Relaxed structures from a DFT study of SiF4 adsorbed on bare Co(0001)

They can include metastable forms and reference structures, such as a clean host or a free molecule. Learned potentials proposed many of the starting structures, and made any amorphous part.

A slab (Co64F4Si, net moment 115.3 μB), relaxed in r2SCAN+rVV10 with the first 32 atoms held:
69
Lattice="9.8533 0 0 -4.9267 8.5332 0 0 0 23" pbc="T T F"
Co 0 1.422 5
Co 2.463 1.422 5
Co 4.927 1.422 5
Co 7.39 1.422 5
Co -1.232 3.555 5
Co 1.232 3.555 5
Co 3.695 3.555 5
Co 6.158 3.555 5
Co -2.463 5.689 5
Co 0 5.689 5
Co 2.463 5.689 5
Co 4.927 5.689 5
Co -3.695 7.822 5
Co -1.232 7.822 5
Co 1.232 7.822 5
Co 3.695 7.822 5
Co 1.232 0.711 7.001
Co 3.695 0.711 7.001
Co 6.158 0.711 7.001
Co 8.622 0.711 7.001
Co 0 2.844 7.001
Co 2.463 2.844 7.001
Co 4.927 2.844 7.001
Co 7.39 2.844 7.001
Co -1.232 4.978 7.001
Co 1.232 4.978 7.001
Co 3.695 4.978 7.001
Co 6.158 4.978 7.001
Co -2.463 7.111 7.001
Co 0 7.111 7.001
Co 2.463 7.111 7.001
Co 4.927 7.111 7.001
Co -0.041 1.446 9.063
Co 2.423 1.445 9.061
Co 4.886 1.446 9.062
Co 7.349 1.445 9.061
Co -1.271 3.579 9.064
Co 1.19 3.579 9.064
Co 3.655 3.579 9.061
Co 6.117 3.579 9.061
Co -2.504 5.712 9.063
Co -0.04 5.711 9.064
Co 2.422 5.712 9.063
Co 4.886 5.712 9.062
Co -3.735 7.845 9.062
Co -1.272 7.846 9.061
Co 1.191 7.846 9.061
Co 3.654 7.845 9.061
Co 1.199 0.729 10.988
Co 3.661 0.731 10.99
Co 6.124 0.731 10.99
Co 8.587 0.729 10.988
Co -0.034 2.86 10.993
Co 2.432 2.862 10.986
Co 4.893 2.863 10.99
Co 7.354 2.862 10.986
Co -1.269 4.999 10.992
Co 1.201 4.999 10.993
Co 3.663 4.997 10.988
Co 6.123 4.997 10.988
Co -2.498 7.132 10.988
Co -0.034 7.133 10.986
Co 2.43 7.132 10.988
Co 4.893 7.131 10.989
F -0.046 2.8 14.063
F -1.328 5.017 14.061
F 1.233 5.019 14.067
Si -0.048 4.278 14.57
F -0.052 4.277 16.129

A slab (Co64F4Si, net moment 115.3 μB), relaxed in r2SCAN+rVV10 with the first 32 atoms held:
69
Lattice="9.8533 0 0 -4.9267 8.5332 0 0 0 23" pbc="T T F"
Co 0 1.422 5
Co 2.463 1.422 5
Co 4.927 1.422 5
Co 7.39 1.422 5
Co -1.232 3.555 5
Co 1.232 3.555 5
Co 3.695 3.555 5
Co 6.158 3.555 5
Co -2.463 5.689 5
Co 0 5.689 5
Co 2.463 5.689 5
Co 4.927 5.689 5
Co -3.695 7.822 5
Co -1.232 7.822 5
Co 1.232 7.822 5
Co 3.695 7.822 5
Co 1.232 0.711 7.001
Co 3.695 0.711 7.001
Co 6.158 0.711 7.001
Co 8.622 0.711 7.001
Co 0 2.844 7.001
Co 2.463 2.844 7.001
Co 4.927 2.844 7.001
Co 7.39 2.844 7.001
Co -1.232 4.978 7.001
Co 1.232 4.978 7.001
Co 3.695 4.978 7.001
Co 6.158 4.978 7.001
Co -2.463 7.111 7.001
Co 0 7.111 7.001
Co 2.463 7.111 7.001
Co 4.927 7.111 7.001
Co -0.04 1.446 9.062
Co 2.423 1.445 9.061
Co 4.886 1.446 9.063
Co 7.35 1.445 9.061
Co -1.272 3.579 9.061
Co 1.191 3.579 9.061
Co 3.656 3.579 9.064
Co 6.117 3.579 9.064
Co -2.504 5.712 9.063
Co -0.04 5.712 9.062
Co 2.424 5.712 9.063
Co 4.886 5.711 9.064
Co -3.735 7.846 9.061
Co -1.272 7.846 9.062
Co 1.192 7.845 9.062
Co 3.655 7.846 9.061
Co 1.198 0.731 10.99
Co 3.661 0.729 10.988
Co 6.126 0.729 10.988
Co 8.588 0.731 10.99
Co -0.033 2.863 10.99
Co 2.427 2.862 10.986
Co 4.893 2.86 10.993
Co 7.359 2.862 10.986
Co -1.264 4.997 10.988
Co 1.197 4.997 10.988
Co 3.659 4.999 10.993
Co 6.128 4.999 10.993
Co -2.496 7.132 10.988
Co -0.034 7.13 10.989
Co 2.429 7.132 10.988
Co 4.893 7.133 10.986
F 4.903 2.809 14.065
F 3.622 5.026 14.065
F 6.183 5.027 14.062
Si 4.903 4.287 14.571
F 4.905 4.288 16.13

A slab (Co64F4Si, net moment 115.3 μB), relaxed in r2SCAN+rVV10 with the first 32 atoms held:
69
Lattice="9.8533 0 0 -4.9267 8.5332 0 0 0 23" pbc="T T F"
Co 0 1.422 5
Co 2.463 1.422 5
Co 4.927 1.422 5
Co 7.39 1.422 5
Co -1.232 3.555 5
Co 1.232 3.555 5
Co 3.695 3.555 5
Co 6.158 3.555 5
Co -2.463 5.689 5
Co 0 5.689 5
Co 2.463 5.689 5
Co 4.927 5.689 5
Co -3.695 7.822 5
Co -1.232 7.822 5
Co 1.232 7.822 5
Co 3.695 7.822 5
Co 1.232 0.711 7.001
Co 3.695 0.711 7.001
Co 6.158 0.711 7.001
Co 8.622 0.711 7.001
Co 0 2.844 7.001
Co 2.463 2.844 7.001
Co 4.927 2.844 7.001
Co 7.39 2.844 7.001
Co -1.232 4.978 7.001
Co 1.232 4.978 7.001
Co 3.695 4.978 7.001
Co 6.158 4.978 7.001
Co -2.463 7.111 7.001
Co 0 7.111 7.001
Co 2.463 7.111 7.001
Co 4.927 7.111 7.001
Co -0.04 1.446 9.062
Co 2.423 1.445 9.061
Co 4.886 1.445 9.062
Co 7.35 1.446 9.061
Co -1.272 3.579 9.061
Co 1.191 3.58 9.063
Co 3.655 3.58 9.062
Co 6.118 3.579 9.062
Co -2.503 5.712 9.062
Co -0.039 5.711 9.063
Co 2.423 5.712 9.066
Co 4.886 5.712 9.063
Co -3.735 7.846 9.061
Co -1.272 7.846 9.062
Co 1.192 7.845 9.062
Co 3.654 7.845 9.062
Co 1.199 0.73 10.99
Co 3.661 0.73 10.99
Co 6.124 0.732 10.988
Co 8.589 0.732 10.988
Co -0.034 2.862 10.988
Co 2.43 2.861 10.986
Co 4.894 2.862 10.988
Co 7.357 2.864 10.989
Co -1.266 4.997 10.988
Co 1.195 4.995 10.994
Co 3.665 4.995 10.993
Co 6.127 4.997 10.988
Co -2.497 7.131 10.99
Co -0.036 7.132 10.986
Co 2.43 7.135 10.993
Co 4.896 7.132 10.986
F 1.161 4.979 14.059
F 3.721 4.982 14.061
F 2.438 7.199 14.063
Si 2.44 5.72 14.567
F 2.439 5.718 16.126

A slab (Co64F4Si, net moment 103.8 μB), relaxed in rev-vdW-DF2 with the first 32 atoms held:
69
Lattice="9.8918 0 0 -4.9459 8.5665 0 0 0 23.0897" pbc="T T F"
Co 0 1.428 5.019
Co 2.473 1.428 5.019
Co 4.946 1.428 5.019
Co 7.419 1.428 5.019
Co -1.237 3.569 5.019
Co 1.237 3.569 5.019
Co 3.709 3.569 5.019
Co 6.182 3.569 5.019
Co -2.473 5.711 5.019
Co 0 5.711 5.019
Co 2.473 5.711 5.019
Co 4.946 5.711 5.019
Co -3.709 7.853 5.019
Co -1.237 7.853 5.019
Co 1.237 7.853 5.019
Co 3.709 7.853 5.019
Co 1.237 0.714 7.028
Co 3.709 0.714 7.028
Co 6.182 0.714 7.028
Co 8.656 0.714 7.028
Co 0 2.855 7.028
Co 2.473 2.855 7.028
Co 4.946 2.855 7.028
Co 7.419 2.855 7.028
Co -1.237 4.997 7.028
Co 1.237 4.997 7.028
Co 3.709 4.997 7.028
Co 6.182 4.997 7.028
Co -2.473 7.139 7.028
Co 0 7.139 7.028
Co 2.473 7.139 7.028
Co 4.946 7.139 7.028
Co 0.011 1.421 9.07
Co 2.484 1.421 9.07
Co 4.957 1.421 9.07
Co 7.43 1.421 9.07
Co -1.226 3.563 9.07
Co 1.247 3.563 9.069
Co 3.721 3.563 9.069
Co 6.194 3.563 9.07
Co -2.462 5.705 9.07
Co 0.011 5.705 9.069
Co 2.484 5.705 9.071
Co 4.957 5.705 9.069
Co -3.698 7.846 9.07
Co -1.226 7.846 9.07
Co 1.247 7.846 9.069
Co 3.72 7.846 9.069
Co 1.245 0.709 11.015
Co 3.717 0.709 11.016
Co 6.19 0.71 11.015
Co 8.664 0.71 11.014
Co 0.008 2.85 11.014
Co 2.481 2.85 11.013
Co 4.954 2.85 11.014
Co 7.427 2.851 11.015
Co -1.229 4.993 11.015
Co 1.243 4.992 11.014
Co 3.719 4.992 11.014
Co 6.191 4.993 11.014
Co -2.465 7.134 11.015
Co 0.007 7.135 11.013
Co 2.481 7.136 11.014
Co 4.955 7.135 11.013
F 1.221 4.967 14.329
F 3.799 4.97 14.323
F 2.507 7.202 14.321
Si 2.51 5.714 14.841
F 2.513 5.717 16.414

A slab (Co64F4Si, net moment 105.9 μB), relaxed in vdW-DF2 with the first 32 atoms held:
69
Lattice="10.2031 0 0 -5.1016 8.8362 0 0 0 23.8165" pbc="T T F"
Co 0 1.472 5.178
Co 2.55 1.472 5.178
Co 5.102 1.472 5.178
Co 7.652 1.472 5.178
Co -1.276 3.681 5.178
Co 1.276 3.681 5.178
Co 3.826 3.681 5.178
Co 6.377 3.681 5.178
Co -2.55 5.891 5.178
Co 0 5.891 5.178
Co 2.55 5.891 5.178
Co 5.102 5.891 5.178
Co -3.826 8.1 5.178
Co -1.276 8.1 5.178
Co 1.276 8.1 5.178
Co 3.826 8.1 5.178
Co 1.276 0.736 7.25
Co 3.826 0.736 7.25
Co 6.377 0.736 7.25
Co 8.928 0.736 7.25
Co 0 2.945 7.25
Co 2.55 2.945 7.25
Co 5.102 2.945 7.25
Co 7.652 2.945 7.25
Co -1.276 5.155 7.25
Co 1.276 5.155 7.25
Co 3.826 5.155 7.25
Co 6.377 5.155 7.25
Co -2.55 7.363 7.25
Co 0 7.363 7.25
Co 2.55 7.363 7.25
Co 5.102 7.363 7.25
Co 0.013 1.465 9.36
Co 2.564 1.465 9.36
Co 5.115 1.465 9.36
Co 7.666 1.465 9.36
Co -1.262 3.674 9.359
Co 1.289 3.674 9.358
Co 3.84 3.674 9.359
Co 6.39 3.674 9.36
Co -2.538 5.883 9.36
Co 0.013 5.883 9.358
Co 2.564 5.883 9.36
Co 5.115 5.883 9.359
Co -3.813 8.092 9.36
Co -1.262 8.092 9.36
Co 1.288 8.092 9.359
Co 3.84 8.092 9.358
Co 1.286 0.73 11.362
Co 3.836 0.73 11.362
Co 6.387 0.73 11.361
Co 8.939 0.73 11.361
Co 0.011 2.939 11.361
Co 2.561 2.938 11.359
Co 5.112 2.939 11.361
Co 7.663 2.939 11.361
Co -1.265 5.149 11.361
Co 1.284 5.147 11.358
Co 3.838 5.148 11.359
Co 6.388 5.149 11.361
Co -2.54 7.358 11.362
Co 0.01 7.358 11.359
Co 2.561 7.359 11.358
Co 5.113 7.358 11.359
F 1.239 5.144 14.767
F 3.833 5.143 14.775
F 2.537 7.39 14.767
Si 2.535 5.893 15.293
F 2.53 5.896 16.877
